Relaxed structures: I4mm BaSrTi2O6(100) [perovskite (110)] on Cmc21 Bi2SiO5(110)

1 cell of BaSrTi2O6(100) on 1 of Bi2SiO5(110), with [010] along [001]; the film is strained by +1.5% and −4.8% in the plane and +1.1% along its normal. The learned potential PET-MAD placed the film on the substrate, for up to three pairs of terminations. DFT then relaxed up to 6 Å on each side of the interface, with the rest of the substrate held and the rest of the film rigid, and the same atoms of each slab alone.

The strained slab of I4mm BaSrTi2O6(100) [perovskite (110)] alone (7 Ba, 42 O, 7 Sr and 14 Ti atoms), relaxed in r2SCAN+rVV10:
70
Lattice="5.3101 0 0 0 8.0458 0 0 0 33.6" pbc="T T F"
O 1.375 0.178 7.257
O 4.358 3.946 7.255
Ba 0.212 6.08 8.094
O 2.874 6.094 8.308
Ti 2.667 0.06 8.437
Sr 0.215 2.061 8.376
O 2.86 2.07 8.434
Ti 3.066 4.055 8.438
O 4.399 0.084 9.566
O 1.341 4.09 9.567
O 4.027 4.163 9.957
O 1.709 8.024 9.959
O 0.215 2.12 11.125
Ti 0.249 3.992 11.141
Ti 0.168 7.971 11.138
Ba 2.872 2.03 11.197
Sr 2.852 6.036 11.186
O 0.195 6.122 11.155
O 4.145 0.058 12.503
O 1.594 4.13 12.487
O 1.477 0.101 12.634
O 4.239 4.068 12.631
Sr 0.204 1.983 13.971
O 2.859 2.114 13.972
Ti 2.859 3.963 13.972
Ba 0.203 6.035 13.971
O 2.856 6.14 13.972
Ti 2.859 7.991 13.972
O 1.523 0.081 15.375
O 4.188 0.077 15.377
O 1.534 4.101 15.387
O 4.178 4.105 15.387
Ba 2.858 2.012 16.792
O 0.201 2.117 16.792
Ti 0.204 3.968 16.793
Sr 2.859 6.006 16.792
O 0.204 6.137 16.793
Ti 0.204 7.986 16.792
O 1.523 0.083 18.208
O 4.189 0.078 18.207
O 1.533 4.099 18.198
O 4.178 4.104 18.196
Sr 0.204 1.983 19.612
O 2.859 2.114 19.613
Ti 2.859 3.963 19.613
Ba 0.203 6.035 19.612
O 2.856 6.14 19.613
Ti 2.859 7.991 19.613
O 1.523 0.081 21.017
O 4.188 0.077 21.018
O 1.534 4.101 21.028
O 4.178 4.105 21.029
Ba 2.84 2.017 22.39
Ti 0.157 3.993 22.446
Sr 2.873 6.01 22.41
O 0.228 6.125 22.427
Ti 0.24 7.966 22.447
O 0.184 2.125 22.46
O 1.658 4.143 23.673
O 4.029 8.015 23.653
O 1.335 0.102 24.007
O 4.344 4.12 23.991
Ti 3.051 0.014 25.157
Sr 0.175 2.051 25.205
O 2.865 2.092 25.166
Ti 2.637 3.999 25.167
O 2.833 6.123 25.299
Ba 0.199 6.073 25.502
O 4.336 0.185 26.347
O 1.349 3.952 26.363
